Relaxed point defects in Ag2CdSnSe2S2 (C2)

Each is one defect in a periodic cell, named by the atoms that it adds and removes. Nearby atoms may have rearranged, and its site needn't be the most stable one. Unless it was free, the lattice is the bulk crystal's, which may come from another functional.

Ru in place of one Sn atom (Ag12Cd6RuS12Se12Sn5, charge -2), loosely relaxed in r2SCAN+rVV10:
48
Lattice="4.1672 -8.7172 5.3122 4.1672 8.7172 5.3122 -5.0877 0 10.513" pbc="T T T"
S 0.43 1.312 2.007
Ag 1.572 2.715 3.677
Ag 1.442 -2.935 3.852
Se -0.445 -1.223 4.535
Cd 4.098 5.942 5.32
Cd 4.094 -5.825 5.387
Se 2.007 -4.293 6.043
Se 2.075 1.522 5.991
Ag 0.104 -0.087 6.811
S 4.799 -1.497 7.219
S -1.88 1.437 7.229
S 4.843 4.404 7.234
Sn 2.897 -2.827 7.942
Sn 2.903 3.026 7.948
Ru 2.89 8.708 7.937
S 0.962 4.407 8.65
S 0.994 -1.499 8.663
Ag -1.05 -2.964 9.061
Ag 5.682 -0.094 9.08
Ag -0.959 2.869 9.076
Se 3.781 -4.305 9.826
Se -3.002 -1.327 9.837
Se 3.722 1.518 9.907
Cd 1.693 -5.832 10.489
Cd 1.663 0.024 10.627
Cd 1.704 5.952 10.562
Se -0.397 -4.359 11.227
Se 6.244 -1.246 11.346
Se -0.469 1.492 11.301
Ag 4.348 -2.954 12.018
Ag -2.571 0.036 12.124
Ag 4.238 2.727 12.219
S 2.28 4.318 12.491
S 2.294 -1.541 12.557
Sn 0.353 -8.599 13.202
Sn 0.348 -2.879 13.197
Sn 0.357 3.003 13.196
S -1.588 -1.523 13.835
S 5.343 1.291 13.883
S -1.566 4.318 13.901
Ag 3.253 0.012 14.281
Se 1.177 1.496 15.095
Se 1.105 -4.366 15.161
Cd -0.957 0.031 15.772
Se 3.711 -1.337 16.572
Ag 1.739 -2.977 17.331
Ag 1.679 2.869 17.32
S 2.581 1.432 19.168

Ru in place of one Sn atom (Ag12Cd6RuS12Se12Sn5), loosely relaxed in r2SCAN+rVV10:
48
Lattice="4.1672 -8.7172 5.3122 4.1672 8.7172 5.3122 -5.0877 0 10.513" pbc="T T T"
S 0.501 1.346 1.951
Ag 1.567 2.734 3.7
Ag 1.522 -2.964 3.843
Se -0.474 -1.286 4.38
Cd 4.132 -5.784 5.317
Cd 4.107 5.901 5.347
Se 2.032 -4.298 6.044
Se 2.069 1.505 6.015
Ag 0.004 -0.141 6.686
S -1.901 1.417 7.238
S 4.808 -1.46 7.308
S 4.786 4.34 7.288
Sn 2.898 -2.819 7.94
Sn 2.899 2.962 7.939
Ru 2.9 -8.571 7.952
S 0.988 -1.464 8.58
S 1.01 4.338 8.593
Ag -1.005 -2.957 9.038
Ag -0.961 2.869 9.05
Ag 5.776 -0.147 9.222
Se 3.758 -4.3 9.834
Se -3.018 -1.374 9.834
Se 3.724 1.513 9.871
Cd 1.696 5.897 10.533
Cd 1.655 -5.787 10.552
Cd 1.622 0.04 10.573
Se -0.445 -4.307 11.251
Se -0.473 1.537 11.285
Se 6.282 -1.289 11.521
Ag 4.27 -2.968 12.039
Ag -2.511 0.011 12.062
Ag 4.237 2.743 12.19
S 2.266 -1.5 12.539
S 2.277 4.322 12.5
Sn 0.352 -8.645 13.195
Sn 0.352 -2.849 13.192
Sn 0.353 3.014 13.197
S -1.561 -1.498 13.852
S 5.282 1.333 13.927
S -1.569 4.325 13.894
Ag 3.205 -0.003 14.339
Se 1.146 -4.302 15.138
Se 1.18 1.538 15.109
Cd -0.913 0.037 15.821
Se 3.731 -1.384 16.562
Ag 1.664 2.864 17.349
Ag 1.701 -2.96 17.353
S 2.599 1.406 19.156

Ru in place of one Sn atom (Ag12Cd6RuS12Se12Sn5, charge +2), loosely relaxed in r2SCAN+rVV10:
48
Lattice="4.1672 -8.7172 5.3122 4.1672 8.7172 5.3122 -5.0877 0 10.513" pbc="T T T"
S 0.45 1.352 1.976
Ag 1.537 2.738 3.739
Ag 1.514 -2.944 3.848
Se -0.517 -1.276 4.397
Cd 4.122 -5.745 5.29
Cd 4.158 5.836 5.302
Se 2.011 -4.312 6.048
Se 2.125 1.503 6.007
Ag 0.046 -0.08 6.711
S -1.892 1.395 7.206
S 4.837 -1.497 7.325
S 4.797 4.358 7.31
Ru 2.908 -8.618 7.945
Sn 2.898 -2.822 7.938
Sn 2.899 2.972 7.945
S 0.957 -1.501 8.556
S 1 4.361 8.576
Ag -0.945 2.838 9.017
Ag -1.05 -2.934 9.1
Ag 5.735 -0.079 9.177
Se 3.781 -4.293 9.844
Se -3.027 -1.322 9.888
Se 3.669 1.506 9.886
Cd 1.674 -5.744 10.582
Cd 1.551 0.025 10.551
Cd 1.642 5.835 10.586
Se -0.465 -4.339 11.261
Se -0.53 1.534 11.281
Se 6.327 -1.26 11.489
Ag 4.287 -2.924 12.05
Ag -2.561 0.029 12.157
Ag 4.249 2.734 12.171
S 2.247 -1.51 12.513
S 2.287 4.313 12.552
Sn 0.351 -8.657 13.192
Sn 0.349 -2.875 13.196
Sn 0.349 2.99 13.194
S -1.583 4.315 13.848
S -1.55 -1.51 13.879
S 5.349 1.333 13.911
Ag 3.257 0.029 14.233
Se 1.17 -4.336 15.128
Se 1.232 1.535 15.107
Cd -0.848 0.025 15.841
Se 3.733 -1.33 16.498
Ag 1.748 -2.941 17.297
Ag 1.654 2.836 17.37
S 2.592 1.389 19.186

Ru in place of one Sn atom (Ag12Cd6RuS12Se12Sn5, charge -1, atomic moments summing to 0.8 μB), loosely relaxed in r2SCAN+rVV10:
48
Lattice="4.1672 -8.7172 5.3122 4.1672 8.7172 5.3122 -5.0877 0 10.513" pbc="T T T"
S 0.475 1.339 1.977
Ag 1.592 2.725 3.679
Ag 1.474 -2.945 3.86
Se -0.441 -1.234 4.487
Cd 4.112 -5.806 5.349
Cd 4.097 5.932 5.331
Se 2.018 -4.303 6.045
Se 2.076 1.523 6.009
Ag 0.066 -0.105 6.777
S 4.802 -1.486 7.248
S -1.886 1.435 7.245
S 4.806 4.373 7.266
Ru 2.902 -8.647 7.94
Sn 2.906 -2.836 7.939
Sn 2.908 2.993 7.939
S 1.008 -1.49 8.631
S 1.01 4.374 8.614
Ag -1.027 -2.955 9.051
Ag 5.733 -0.113 9.118
Ag -0.948 2.884 9.071
Se 3.781 -4.309 9.826
Se -3.006 -1.344 9.838
Se 3.733 1.524 9.875
Cd 1.687 -5.813 10.52
Cd 1.722 5.939 10.545
Cd 1.66 0.028 10.601
Se -0.408 -4.326 11.24
Se -0.454 1.511 11.289
Se 6.258 -1.252 11.398
Ag 4.329 -2.958 12.013
Ag -2.532 0.039 12.102
Ag 4.222 2.727 12.205
S 2.28 4.327 12.496
S 2.293 -1.526 12.551
Sn 0.361 -8.622 13.197
Sn 0.36 -2.861 13.194
Sn 0.362 3.009 13.193
S -1.572 -1.519 13.835
S 5.318 1.323 13.902
S -1.554 4.327 13.892
Ag 3.234 0.022 14.296
Se 1.128 -4.328 15.147
Se 1.176 1.515 15.101
Cd -0.94 0.029 15.79
Se 3.732 -1.352 16.558
Ag 1.738 -2.961 17.338
Ag 1.674 2.882 17.322
S 2.601 1.427 19.146

Ru in place of one Sn atom (Ag12Cd6RuS12Se12Sn5, charge +1, atomic moments summing to 0.8 μB), loosely relaxed in r2SCAN+rVV10:
48
Lattice="4.1672 -8.7172 5.3122 4.1672 8.7172 5.3122 -5.0877 0 10.513" pbc="T T T"
S 0.471 1.351 1.957
Ag 1.575 2.735 3.703
Ag 1.537 -2.958 3.845
Se -0.484 -1.278 4.383
Cd 4.121 -5.763 5.288
Cd 4.146 5.872 5.327
Se 2.02 -4.306 6.048
Se 2.101 1.507 6.004
Ag 0.039 -0.112 6.701
S -1.885 1.405 7.226
S 4.825 -1.477 7.31
S 4.797 4.352 7.301
Ru 2.911 -8.599 7.947
Sn 2.907 -2.822 7.938
Sn 2.907 2.964 7.94
S 0.984 -1.483 8.571
S 1.017 4.353 8.579
Ag -0.956 2.876 9.031
Ag -1.028 -2.938 9.064
Ag 5.757 -0.115 9.196
Se 3.787 -4.301 9.829
Se -3.014 -1.338 9.868
Se 3.707 1.51 9.881
Cd 1.685 -5.763 10.574
Cd 1.597 0.031 10.564
Cd 1.679 5.868 10.553
Se -0.437 -4.317 11.25
Se -0.486 1.546 11.274
Se 6.311 -1.274 11.509
Ag 4.279 -2.955 12.036
Ag -2.521 0.051 12.108
Ag 4.243 2.733 12.189
S 2.27 -1.499 12.531
S 2.292 4.322 12.523
Sn 0.363 -8.651 13.193
Sn 0.36 -2.856 13.191
Sn 0.361 3.007 13.192
S -1.551 -1.496 13.853
S 5.33 1.331 13.924
S -1.564 4.327 13.87
Ag 3.227 0.032 14.292
Se 1.153 -4.313 15.137
Se 1.205 1.546 15.114
Cd -0.88 0.03 15.825
Se 3.745 -1.352 16.525
Ag 1.738 -2.941 17.326
Ag 1.674 2.867 17.36
S 2.601 1.392 19.163
